Relaxed structures: Fr2AgSbCl6

One point defect at a time was put into Fr2AgSbCl6: Cl vacancy; Fr vacancy; O interstitial. The perfect cell has 30 atoms. Its lattice was held, and the atoms relaxed.

Fr2AgSbCl6 (Fm-3m), relaxed in r2SCAN:
{"group": "Fm-3m", "cell": {"a": 10.764}, "sites": [["Ag", "4a", 0, 0, 0], ["Cl", "24e", 0, 0, 0.2527], ["Fr", "8c", 0.25, 0.25, 0.25], ["Sb", "4b", 0, 0, 0.5]]}

Fr2AgSbCl6 (Fm-3m), relaxed in PBEsol:
{"group": "Fm-3m", "cell": {"a": 10.612}, "sites": [["Ag", "4a", 0, 0, 0], ["Cl", "24e", 0, 0, 0.2506], ["Fr", "8c", 0.25, 0.25, 0.25], ["Sb", "4b", 0, 0, 0.5]]}

Fr2AgSbCl6 (Fm-3m), relaxed in r2SCAN+D3(BJ):
{"group": "Fm-3m", "cell": {"a": 10.693}, "sites": [["Ag", "4a", 0, 0, 0], ["Cl", "24e", 0, 0, 0.252], ["Fr", "8c", 0.25, 0.25, 0.25], ["Sb", "4b", 0, 0, 0.5]]}

A neutral Cl vacancy in Fr2AgSbCl6 (Fm-3m), 30-atom cell, spin-polarized, relaxed in r2SCAN:
{"group": "Fmm2", "cell": {"a": 10.764, "b": 32.291, "c": 10.764}, "sites": [["Ag", "4a", 0, 0, 0.3496], ["Ag", "8c", 0, 0.1663, 0.8296], ["Cl", "4a", 0, 0, 0.586], ["Cl", "8c", 0, 0.0823, 0.3106], ["Cl", "8c", 0, 0.0825, 0.8519], ["Cl", "8c", 0, 0.1656, 0.579], ["Cl", "8c", 0, 0.1691, 0.084], ["Cl", "8c", 0, 0.2478, 0.3303], ["Cl", "8d", 0.2466, 0, 0.8376], ["Cl", "16e", 0.2472, 0.1668, 0.3293], ["Fr", "8b", 0.25, 0.25, 0.0795], ["Fr", "16e", 0.2349, 0.0823, 0.585], ["Sb", "4a", 0, 0, 0.8679], ["Sb", "8c", 0, 0.1663, 0.3259]]}

A neutral Cl vacancy in Fr2AgSbCl6 (Fm-3m), 30-atom cell, spin-polarized, relaxed in PBEsol:
{"group": "Fmm2", "cell": {"a": 10.612, "b": 31.836, "c": 10.612}, "sites": [["Ag", "4a", 0, 0, 0.3516], ["Ag", "8c", 0, 0.1664, 0.8298], ["Cl", "4a", 0, 0, 0.5895], ["Cl", "8c", 0, 0.0816, 0.3122], ["Cl", "8c", 0, 0.083, 0.8507], ["Cl", "8c", 0, 0.1651, 0.5803], ["Cl", "8c", 0, 0.169, 0.0813], ["Cl", "8c", 0, 0.2488, 0.3301], ["Cl", "8d", 0.2492, 0, 0.8364], ["Cl", "16e", 0.2493, 0.1666, 0.3298], ["Fr", "8b", 0.25, 0.25, 0.0797], ["Fr", "16e", 0.2362, 0.0825, 0.5847], ["Sb", "4a", 0, 0, 0.8645], ["Sb", "8c", 0, 0.1661, 0.3264]]}

A neutral Cl vacancy in Fr2AgSbCl6 (Fm-3m), 30-atom cell, spin-polarized, relaxed in r2SCAN+D3(BJ):
{"group": "Fmm2", "cell": {"a": 10.693, "b": 32.079, "c": 10.693}, "sites": [["Ag", "4a", 0, 0, 0.3484], ["Ag", "8c", 0, 0.1663, 0.8296], ["Cl", "4a", 0, 0, 0.5871], ["Cl", "8c", 0, 0.0819, 0.3096], ["Cl", "8c", 0, 0.0826, 0.852], ["Cl", "8c", 0, 0.1657, 0.5794], ["Cl", "8c", 0, 0.1692, 0.0831], ["Cl", "8c", 0, 0.248, 0.3304], ["Cl", "8d", 0.2469, 0, 0.8372], ["Cl", "16e", 0.2479, 0.1668, 0.3294], ["Fr", "8b", 0.25, 0.25, 0.0795], ["Fr", "16e", 0.2348, 0.0822, 0.5849], ["Sb", "4a", 0, 0, 0.8707], ["Sb", "8c", 0, 0.1662, 0.3259]]}

A neutral Fr vacancy in Fr2AgSbCl6 (Fm-3m), 30-atom cell, relaxed in r2SCAN:
{"group": "I-4m2", "cell": {"a": 7.611, "c": 32.291}, "sites": [["Ag", "2a", 0, 0, 0], ["Ag", "4e", 0, 0, 0.3315], ["Cl", "4e", 0, 0, 0.083], ["Cl", "4e", 0, 0, 0.2469], ["Cl", "4e", 0, 0, 0.4176], ["Cl", "8g", 0.2454, 0.2454, 0.5], ["Cl", "16j", 0.2423, 0.2493, 0.1656], ["Fr", "2c", 0, 0.5, 0.25], ["Fr", "4f", 0, 0.5, 0.084], ["Fr", "4f", 0, 0.5, 0.5861], ["Sb", "2b", 0, 0, 0.5], ["Sb", "4e", 0, 0, 0.1683]]}

A neutral Fr vacancy in Fr2AgSbCl6 (Fm-3m), 30-atom cell, relaxed in PBEsol:
{"group": "I-4m2", "cell": {"a": 7.504, "c": 31.836}, "sites": [["Ag", "2a", 0, 0, 0], ["Ag", "4e", 0, 0, 0.3317], ["Cl", "4e", 0, 0, 0.0829], ["Cl", "4e", 0, 0, 0.2483], ["Cl", "4e", 0, 0, 0.4169], ["Cl", "8g", 0.2481, 0.2481, 0.5], ["Cl", "16j", 0.2441, 0.252, 0.1652], ["Fr", "2c", 0, 0.5, 0.25], ["Fr", "4f", 0, 0.5, 0.0838], ["Fr", "4f", 0, 0.5, 0.5855], ["Sb", "2b", 0, 0, 0.5], ["Sb", "4e", 0, 0, 0.1683]]}

A neutral Fr vacancy in Fr2AgSbCl6 (Fm-3m), 30-atom cell, relaxed in r2SCAN+D3(BJ):
{"group": "I-4m2", "cell": {"a": 7.561, "c": 32.079}, "sites": [["Ag", "2a", 0, 0, 0], ["Ag", "4e", 0, 0, 0.3316], ["Cl", "4e", 0, 0, 0.0831], ["Cl", "4e", 0, 0, 0.2475], ["Cl", "4e", 0, 0, 0.4173], ["Cl", "8g", 0.2465, 0.2465, 0.5], ["Cl", "16j", 0.2432, 0.2495, 0.1658], ["Fr", "2c", 0, 0.5, 0.25], ["Fr", "4f", 0, 0.5, 0.0838], ["Fr", "4f", 0, 0.5, 0.5857], ["Sb", "2b", 0, 0, 0.5], ["Sb", "4e", 0, 0, 0.1684]]}

A neutral O interstitial in Fr2AgSbCl6 (Fm-3m), 30-atom cell, spin-polarized, relaxed in r2SCAN:
{"group": "C2/m", "cell": {"a": 10.764, "b": 10.764, "c": 17.019, "beta": 108.43}, "sites": [["Ag", "2a", 0, 0, 0], ["Ag", "4i", 0.1638, 0.5, 0.333], ["Cl", "4g", 0, 0.2524, 0], ["Cl", "4i", 0.08, 0, 0.1689], ["Cl", "4i", 0.0824, 0.5, 0.1643], ["Cl", "4i", 0.0857, 0, 0.6717], ["Cl", "4i", 0.0919, 0.5, 0.6731], ["Cl", "4i", 0.2473, 0.5, 0.9994], ["Cl", "4i", 0.2494, 0, 0.4997], ["Cl", "8j", 0.163, 0.2469, 0.3312], ["Fr", "4h", 0, 0.277, 0.5], ["Fr", "8j", 0.1687, 0.2507, 0.834], ["O", "2c", 0, 0, 0.5], ["Sb", "2b", 0, 0.5, 0], ["Sb", "4i", 0.161, 0, 0.3317]]}

A neutral O interstitial in Fr2AgSbCl6 (Fm-3m), 30-atom cell, spin-polarized, relaxed in PBEsol:
{"group": "C2/m", "cell": {"a": 10.612, "b": 10.612, "c": 16.779, "beta": 108.43}, "sites": [["Ag", "2a", 0, 0, 0], ["Ag", "4i", 0.1634, 0.5, 0.3329], ["Cl", "4g", 0, 0.2504, 0], ["Cl", "4i", 0.0788, 0, 0.1676], ["Cl", "4i", 0.083, 0.5, 0.1659], ["Cl", "4i", 0.0876, 0, 0.6697], ["Cl", "4i", 0.0901, 0.5, 0.6726], ["Cl", "4i", 0.2476, 0, 0.501], ["Cl", "4i", 0.2493, 0.5, 0.9995], ["Cl", "8j", 0.1633, 0.249, 0.3311], ["Fr", "4h", 0, 0.2754, 0.5], ["Fr", "8j", 0.1687, 0.2506, 0.8338], ["O", "2c", 0, 0, 0.5], ["Sb", "2b", 0, 0.5, 0], ["Sb", "4i", 0.1613, 0, 0.3325]]}

A neutral O interstitial in Fr2AgSbCl6 (Fm-3m), 30-atom cell, spin-polarized, relaxed in r2SCAN+D3(BJ):
{"group": "C2/m", "cell": {"a": 10.693, "b": 10.693, "c": 16.907, "beta": 108.43}, "sites": [["Ag", "2a", 0, 0, 0], ["Ag", "4i", 0.164, 0.5, 0.3331], ["Cl", "4g", 0, 0.2517, 0], ["Cl", "4i", 0.0801, 0, 0.1684], ["Cl", "4i", 0.0826, 0.5, 0.1648], ["Cl", "4i", 0.0867, 0, 0.6722], ["Cl", "4i", 0.0914, 0.5, 0.6734], ["Cl", "4i", 0.248, 0.5, 0.9994], ["Cl", "4i", 0.2496, 0, 0.5001], ["Cl", "8j", 0.1632, 0.2476, 0.3313], ["Fr", "4h", 0, 0.2772, 0.5], ["Fr", "8j", 0.1687, 0.2508, 0.8341], ["O", "2c", 0, 0, 0.5], ["Sb", "2b", 0, 0.5, 0], ["Sb", "4i", 0.1612, 0, 0.3317]]}
